Relaxed structures: Si/Si0.34375Ge0.65625 on Si(001)

Each layer is strained to the substrate's lattice, and an alloy is one quasirandom cell.

A superlattice of the two layers (Ge33Si63), relaxed in r2SCAN:
96
Lattice="7.682 0 0 0 7.682 0 0 0 33.2997" pbc="T T T"
Si 7.675 0.015 0.688
Si 3.842 3.849 0.718
Si 7.681 3.826 0.698
Si 3.847 7.672 0.71
Si 1.915 7.68 2.047
Si 1.917 3.843 2.056
Si 5.764 3.843 2.058
Si 5.766 7.679 2.058
Si 1.92 1.919 3.405
Si 5.762 1.92 3.409
Si 1.917 5.763 3.409
Si 5.765 5.761 3.413
Si 0.001 1.919 4.763
Si 3.84 1.92 4.762
Si 0.001 5.762 4.768
Si 3.84 5.762 4.762
Si 0 0.001 6.121
Si 3.841 0 6.118
Si 0.001 3.84 6.119
Si 3.84 3.841 6.117
Si 1.921 0 7.474
Si 5.761 0 7.474
Si 1.921 3.841 7.474
Si 5.761 3.841 7.474
Si 1.921 1.92 8.829
Si 5.762 1.92 8.83
Si 1.92 5.762 8.829
Si 5.762 5.762 8.83
Si 0.001 1.92 10.185
Si 3.84 1.92 10.184
Si 0.001 5.762 10.186
Si 3.84 5.762 10.185
Si 0.002 0.001 11.544
Si 3.839 0.001 11.542
Si 0 3.841 11.54
Si 3.841 3.84 11.537
Si 1.922 0.002 12.905
Si 5.761 0.002 12.895
Si 1.922 3.84 12.893
Si 5.76 3.839 12.892
Si 5.759 5.76 14.244
Si 1.922 1.928 14.26
Si 5.761 1.922 14.251
Si 1.924 5.755 14.253
Si 3.846 1.927 15.609
Si 7.678 1.929 15.603
Si 3.846 5.756 15.604
Si 7.678 5.754 15.589
Ge 3.844 0.001 16.997
Ge 3.867 3.842 17.023
Ge 7.657 3.848 17.012
Ge 7.68 7.677 16.977
Si 5.767 3.86 18.449
Ge 1.91 7.663 18.441
Ge 5.772 7.664 18.449
Ge 1.917 3.86 18.459
Si 5.769 5.736 19.831
Ge 1.889 1.911 19.89
Ge 5.795 1.95 19.866
Si 1.915 5.77 19.853
Ge 3.846 5.785 21.229
Ge 3.847 1.897 21.296
Si 7.677 1.923 21.318
Ge 7.679 5.758 21.253
Si 7.654 0.006 22.663
Si 0.024 3.834 22.668
Ge 3.816 3.859 22.69
Si 3.87 7.662 22.682
Ge 1.917 7.654 24.05
Si 1.89 3.869 24.072
Ge 5.793 3.868 24.075
Si 5.767 7.652 24.051
Ge 1.916 1.948 25.466
Ge 5.765 1.887 25.462
Si 1.911 5.739 25.462
Si 5.769 5.789 25.459
Ge 3.844 1.926 26.914
Ge 7.678 1.92 26.921
Ge 3.843 5.758 26.853
Ge 7.679 5.763 26.862
Ge 0.006 7.665 28.336
Ge 3.835 7.668 28.334
Ge 3.873 3.858 28.355
Ge 7.65 3.86 28.351
Ge 1.918 3.869 29.779
Si 5.764 3.87 29.785
Ge 1.917 7.653 29.791
Ge 5.764 7.654 29.78
Ge 1.893 1.924 31.213
Ge 5.788 1.948 31.187
Si 5.761 5.738 31.176
Si 1.921 5.757 31.199
Ge 3.847 1.924 32.633
Si 7.675 1.925 32.631
Ge 3.846 5.757 32.591
Ge 7.677 5.756 32.59
